Relaxed structures from a DFT study of OSiO adsorbed on Al-terminated θ-CuAl2(001)

They can include metastable forms and reference structures, such as a clean host or a free molecule. Learned potentials proposed many of the starting structures, and made any amorphous part.

A slab (Al64Cu24O2Si), relaxed in rev-vdW-DF2 with the first 48 atoms held:
91
Lattice="12.0884 0 0 0 12.0884 0 0 0 22.5" pbc="T T F"
Al 3.979 0.957 6
Al 10.023 0.957 6
Al 0.957 2.065 6
Al 7.001 2.065 6
Al 5.088 3.979 6
Al 11.132 3.979 6
Al 2.065 5.088 6
Al 8.11 5.088 6
Al 3.979 7.001 6
Al 10.023 7.001 6
Al 0.957 8.11 6
Al 7.001 8.11 6
Al 5.088 10.023 6
Al 11.132 10.023 6
Al 2.065 11.132 6
Al 8.11 11.132 6
Cu 0 0 7.218
Cu 6.044 0 7.218
Cu 3.022 3.022 7.218
Cu 9.066 3.022 7.218
Cu 0 6.044 7.218
Cu 6.044 6.044 7.218
Cu 3.022 9.066 7.218
Cu 9.066 9.066 7.218
Al 2.065 0.957 8.435
Al 8.11 0.957 8.435
Al 5.088 2.065 8.435
Al 11.132 2.065 8.435
Al 0.957 3.979 8.435
Al 7.001 3.979 8.435
Al 3.979 5.088 8.435
Al 10.023 5.088 8.435
Al 2.065 7.001 8.435
Al 8.11 7.001 8.435
Al 5.088 8.11 8.435
Al 11.132 8.11 8.435
Al 0.957 10.023 8.435
Al 7.001 10.023 8.435
Al 3.979 11.132 8.435
Al 10.023 11.132 8.435
Cu 0 0 9.653
Cu 6.044 0 9.653
Cu 3.022 3.022 9.653
Cu 9.066 3.022 9.653
Cu 0 6.044 9.653
Cu 6.044 6.044 9.653
Cu 3.022 9.066 9.653
Cu 9.066 9.066 9.653
Al 3.972 0.951 10.828
Al 9.999 0.951 10.794
Al 0.939 2.094 10.807
Al 7.005 2.099 10.818
Al 5.121 3.984 10.818
Al 11.11 4.004 10.808
Al 2.083 5.104 10.791
Al 3.973 6.977 10.794
Al 0.939 8.108 10.825
Al 7.026 8.088 10.808
Al 5.115 10.005 10.806
Al 11.13 10.007 10.825
Al 2.083 11.149 10.815
Al 8.124 11.149 10.792
Al 8.119 5.097 10.911
Al 9.989 6.968 10.854
Cu 6.027 0.043 12.104
Cu 3.064 3.006 12.104
Cu 9.098 3.054 12.143
Cu 12.076 6.03 12.147
Cu 6.079 6.076 12.143
Cu 3.002 9.072 12.106
Cu 9.05 9.056 12.147
Cu 0.006 12.069 12.106
Al 2.097 0.922 13.098
Al 8.099 0.979 13.13
Al 11.214 2.007 13.073
Al 5.184 2.163 13.079
Al 1.07 3.928 13.098
Al 4.002 5.078 13.131
Al 2.137 6.946 13.088
Al 5.027 8.19 13.074
Al 11.185 8.166 13.083
Al 0.935 10.002 13.112
Al 6.944 10.137 13.098
Al 3.943 11.163 13.098
Al 9.969 11.205 13.088
Al 7.013 3.99 13.296
Al 10.594 4.587 13.494
Al 7.608 7.575 13.496
O 9.913 5.023 15.049
Si 8.304 5.285 15.113
O 8.041 6.894 15.053

A slab (Al64Cu24O2Si), relaxed in rev-vdW-DF2 with the first 48 atoms held:
91
Lattice="12.0884 0 0 0 12.0884 0 0 0 22.5" pbc="T T F"
Al 3.979 0.957 6
Al 10.023 0.957 6
Al 0.957 2.065 6
Al 7.001 2.065 6
Al 5.088 3.979 6
Al 11.132 3.979 6
Al 2.065 5.088 6
Al 8.11 5.088 6
Al 3.979 7.001 6
Al 10.023 7.001 6
Al 0.957 8.11 6
Al 7.001 8.11 6
Al 5.088 10.023 6
Al 11.132 10.023 6
Al 2.065 11.132 6
Al 8.11 11.132 6
Cu 0 0 7.218
Cu 6.044 0 7.218
Cu 3.022 3.022 7.218
Cu 9.066 3.022 7.218
Cu 0 6.044 7.218
Cu 6.044 6.044 7.218
Cu 3.022 9.066 7.218
Cu 9.066 9.066 7.218
Al 2.065 0.957 8.435
Al 8.11 0.957 8.435
Al 5.088 2.065 8.435
Al 11.132 2.065 8.435
Al 0.957 3.979 8.435
Al 7.001 3.979 8.435
Al 3.979 5.088 8.435
Al 10.023 5.088 8.435
Al 2.065 7.001 8.435
Al 8.11 7.001 8.435
Al 5.088 8.11 8.435
Al 11.132 8.11 8.435
Al 0.957 10.023 8.435
Al 7.001 10.023 8.435
Al 3.979 11.132 8.435
Al 10.023 11.132 8.435
Cu 0 0 9.653
Cu 6.044 0 9.653
Cu 3.022 3.022 9.653
Cu 9.066 3.022 9.653
Cu 0 6.044 9.653
Cu 6.044 6.044 9.653
Cu 3.022 9.066 9.653
Cu 9.066 9.066 9.653
Al 4.001 0.937 10.816
Al 10.03 0.964 10.794
Al 6.99 2.081 10.796
Al 5.093 3.954 10.796
Al 2.07 5.092 10.834
Al 8.112 5.127 10.788
Al 3.985 7.007 10.819
Al 10.004 7.023 10.817
Al 0.932 8.116 10.796
Al 11.147 10.012 10.796
Al 2.104 11.134 10.788
Al 8.112 11.134 10.812
Al 0.963 2.074 10.859
Al 11.14 3.985 10.859
Al 6.992 8.125 10.876
Al 5.103 10.015 10.876
Cu 0.075 0.019 12.121
Cu 9.086 3.097 12.121
Cu 5.994 6.038 12.059
Cu 3.016 9.016 12.059
Cu 3.025 2.972 12.156
Cu 12.038 6.047 12.156
Cu 9.039 9.075 12.163
Cu 6.053 12.061 12.163
Al 2.338 0.698 13.073
Al 8.185 1.073 13.09
Al 5.166 2.124 13.106
Al 11.161 2.095 13.122
Al 0.922 3.945 13.126
Al 7.002 4.029 13.127
Al 3.939 5.089 13.102
Al 9.763 5.36 13.073
Al 2.067 6.961 13.102
Al 11.191 8.188 13.106
Al 1.007 10.024 13.127
Al 10.139 11.207 13.09
Al 7.807 7.164 13.389
Al 4.885 7.907 13.445
Al 4.142 10.829 13.389
Al 7.586 10.608 13.532
O 6.468 7.776 14.537
O 4.753 9.491 14.537
Si 6.304 9.326 15.373

A slab (Al64Cu24O2Si), relaxed in rev-vdW-DF2 with the first 48 atoms held:
91
Lattice="12.0884 0 0 0 12.0884 0 0 0 22.5" pbc="T T F"
Al 3.979 0.957 6
Al 10.023 0.957 6
Al 0.957 2.065 6
Al 7.001 2.065 6
Al 5.088 3.979 6
Al 11.132 3.979 6
Al 2.065 5.088 6
Al 8.11 5.088 6
Al 3.979 7.001 6
Al 10.023 7.001 6
Al 0.957 8.11 6
Al 7.001 8.11 6
Al 5.088 10.023 6
Al 11.132 10.023 6
Al 2.065 11.132 6
Al 8.11 11.132 6
Cu 0 0 7.218
Cu 6.044 0 7.218
Cu 3.022 3.022 7.218
Cu 9.066 3.022 7.218
Cu 0 6.044 7.218
Cu 6.044 6.044 7.218
Cu 3.022 9.066 7.218
Cu 9.066 9.066 7.218
Al 2.065 0.957 8.435
Al 8.11 0.957 8.435
Al 5.088 2.065 8.435
Al 11.132 2.065 8.435
Al 0.957 3.979 8.435
Al 7.001 3.979 8.435
Al 3.979 5.088 8.435
Al 10.023 5.088 8.435
Al 2.065 7.001 8.435
Al 8.11 7.001 8.435
Al 5.088 8.11 8.435
Al 11.132 8.11 8.435
Al 0.957 10.023 8.435
Al 7.001 10.023 8.435
Al 3.979 11.132 8.435
Al 10.023 11.132 8.435
Cu 0 0 9.653
Cu 6.044 0 9.653
Cu 3.022 3.022 9.653
Cu 9.066 3.022 9.653
Cu 0 6.044 9.653
Cu 6.044 6.044 9.653
Cu 3.022 9.066 9.653
Cu 9.066 9.066 9.653
Al 3.957 0.941 10.815
Al 0.938 2.079 10.811
Al 6.969 2.098 10.752
Al 5.085 3.976 10.822
Al 11.146 3.96 10.811
Al 2.067 5.088 10.825
Al 8.129 5.08 10.827
Al 3.962 6.984 10.804
Al 10.007 6.979 10.816
Al 0.954 8.107 10.822
Al 6.979 8.102 10.814
Al 5.08 10.001 10.814
Al 11.164 9.991 10.751
Al 2.058 11.15 10.827
Al 8.137 11.159 10.832
Al 10.048 0.981 10.919
Cu 12.059 0.036 12.147
Cu 3.031 3.027 12.119
Cu 9.103 2.992 12.147
Cu 6.054 6.017 12.125
Cu 0.005 6.053 12.119
Cu 9.032 9.05 12.12
Cu 2.995 9.076 12.125
Cu 6.028 12.053 12.12
Al 8.026 0.971 13.043
Al 6.867 9.889 13.039
Al 10.038 11.048 13.042
Al 2.061 0.97 13.123
Al 5.115 2.069 13.099
Al 0.896 3.918 13.064
Al 6.989 3.915 13.102
Al 3.951 5.122 13.101
Al 10.036 5.082 13.123
Al 8.161 6.922 13.093
Al 2.1 6.973 13.101
Al 5.028 8.05 13.143
Al 11.135 8.137 13.099
Al 0.893 10.011 13.103
Al 3.9 11.183 13.093
Al 11.157 2.09 13.428
O 9.016 12.038 14.285
O 10.755 1.684 15.13
Si 9.703 0.635 15.765

A slab (Al64Cu24O2Si), relaxed in rev-vdW-DF2 with the first 48 atoms held:
91
Lattice="12.0884 0 0 0 12.0884 0 0 0 22.5" pbc="T T F"
Al 3.979 0.957 6
Al 10.023 0.957 6
Al 0.957 2.065 6
Al 7.001 2.065 6
Al 5.088 3.979 6
Al 11.132 3.979 6
Al 2.065 5.088 6
Al 8.11 5.088 6
Al 3.979 7.001 6
Al 10.023 7.001 6
Al 0.957 8.11 6
Al 7.001 8.11 6
Al 5.088 10.023 6
Al 11.132 10.023 6
Al 2.065 11.132 6
Al 8.11 11.132 6
Cu 0 0 7.218
Cu 6.044 0 7.218
Cu 3.022 3.022 7.218
Cu 9.066 3.022 7.218
Cu 0 6.044 7.218
Cu 6.044 6.044 7.218
Cu 3.022 9.066 7.218
Cu 9.066 9.066 7.218
Al 2.065 0.957 8.435
Al 8.11 0.957 8.435
Al 5.088 2.065 8.435
Al 11.132 2.065 8.435
Al 0.957 3.979 8.435
Al 7.001 3.979 8.435
Al 3.979 5.088 8.435
Al 10.023 5.088 8.435
Al 2.065 7.001 8.435
Al 8.11 7.001 8.435
Al 5.088 8.11 8.435
Al 11.132 8.11 8.435
Al 0.957 10.023 8.435
Al 7.001 10.023 8.435
Al 3.979 11.132 8.435
Al 10.023 11.132 8.435
Cu 0 0 9.653
Cu 6.044 0 9.653
Cu 3.022 3.022 9.653
Cu 9.066 3.022 9.653
Cu 0 6.044 9.653
Cu 6.044 6.044 9.653
Cu 3.022 9.066 9.653
Cu 9.066 9.066 9.653
Al 10.001 0.957 10.829
Al 7.005 2.07 10.79
Al 5.113 3.935 10.822
Al 11.163 3.957 10.759
Al 8.142 5.092 10.798
Al 3.941 6.971 10.768
Al 10.029 6.994 10.829
Al 0.941 8.13 10.806
Al 6.983 8.133 10.821
Al 5.08 10.037 10.819
Al 11.127 10.022 10.832
Al 2.086 11.163 10.781
Al 8.095 11.151 10.825
Al 0.994 2.058 10.871
Al 2.036 5.049 10.886
Al 3.974 1.002 10.952
Cu 12.002 0.005 12.117
Cu 3.032 3.038 12.141
Cu 9.103 3.012 12.097
Cu 6.09 6.045 12.105
Cu 0.016 6.075 12.147
Cu 3.017 9.065 12.088
Cu 9.044 9.062 12.136
Cu 5.994 0.045 12.175
Al 11.273 2.24 13.033
Al 3.978 5.207 13.032
Al 7.027 3.937 13.064
Al 8.229 6.893 13.07
Al 2.109 7.025 13.096
Al 5.087 8.107 13.093
Al 11.174 8.198 13.096
Al 0.963 10.027 13.111
Al 6.928 9.985 13.104
Al 3.901 11.13 13.085
Al 9.872 11.207 13.091
Al 8.056 1.018 13.161
Al 10.094 5.019 13.156
Al 1.87 0.714 13.304
Al 5.205 2.107 13.473
Al 0.941 4.228 13.501
Si 2.753 2.567 14.544
O 4.303 2.348 15.017
O 1.87 3.864 15.014

A slab (Al64Cu24O2Si), relaxed in rev-vdW-DF2 with the first 48 atoms held:
91
Lattice="12.0884 0 0 0 12.0884 0 0 0 22.5" pbc="T T F"
Al 3.979 0.957 6
Al 10.023 0.957 6
Al 0.957 2.065 6
Al 7.001 2.065 6
Al 5.088 3.979 6
Al 11.132 3.979 6
Al 2.065 5.088 6
Al 8.11 5.088 6
Al 3.979 7.001 6
Al 10.023 7.001 6
Al 0.957 8.11 6
Al 7.001 8.11 6
Al 5.088 10.023 6
Al 11.132 10.023 6
Al 2.065 11.132 6
Al 8.11 11.132 6
Cu 0 0 7.218
Cu 6.044 0 7.218
Cu 3.022 3.022 7.218
Cu 9.066 3.022 7.218
Cu 0 6.044 7.218
Cu 6.044 6.044 7.218
Cu 3.022 9.066 7.218
Cu 9.066 9.066 7.218
Al 2.065 0.957 8.435
Al 8.11 0.957 8.435
Al 5.088 2.065 8.435
Al 11.132 2.065 8.435
Al 0.957 3.979 8.435
Al 7.001 3.979 8.435
Al 3.979 5.088 8.435
Al 10.023 5.088 8.435
Al 2.065 7.001 8.435
Al 8.11 7.001 8.435
Al 5.088 8.11 8.435
Al 11.132 8.11 8.435
Al 0.957 10.023 8.435
Al 7.001 10.023 8.435
Al 3.979 11.132 8.435
Al 10.023 11.132 8.435
Cu 0 0 9.653
Cu 6.044 0 9.653
Cu 3.022 3.022 9.653
Cu 9.066 3.022 9.653
Cu 0 6.044 9.653
Cu 6.044 6.044 9.653
Cu 3.022 9.066 9.653
Cu 9.066 9.066 9.653
Al 2.096 11.162 10.745
Al 10.03 0.912 10.793
Al 3.996 0.981 10.83
Al 0.948 2.063 10.817
Al 6.987 2.072 10.843
Al 11.15 3.951 10.789
Al 2.04 5.109 10.803
Al 8.091 5.069 10.795
Al 3.943 6.999 10.777
Al 10.007 6.984 10.78
Al 0.945 8.133 10.84
Al 6.994 8.114 10.8
Al 5.134 10.014 10.781
Al 8.139 11.116 10.808
Al 5.071 3.978 10.874
Al 11.129 10.008 10.923
Cu 3.077 9.109 12.044
Cu 6.1 0.015 12.133
Cu 9.043 2.951 12.107
Cu 5.944 6.02 12.138
Cu 0.036 12.024 12.133
Cu 3.015 3.096 12.173
Cu 12.085 6.078 12.16
Cu 9.085 9.039 12.15
Al 8.331 0.73 13.057
Al 2.139 0.963 13.097
Al 11.1 1.989 13.141
Al 5.123 2.108 13.136
Al 0.843 3.89 13.089
Al 6.979 3.949 13.128
Al 9.969 4.942 13.095
Al 3.599 5.454 13.081
Al 7.993 6.891 13.089
Al 5.104 8.147 13.107
Al 6.998 9.998 13.125
Al 4.045 11.175 13.083
Al 1.371 10.331 13.308
Al 1.764 7.466 13.419
Al 10.546 7.5 13.479
Al 10.215 10.982 13.49
O 1.065 8.938 14.482
O 11.007 10.407 14.977
Si 11.598 8.91 15.347
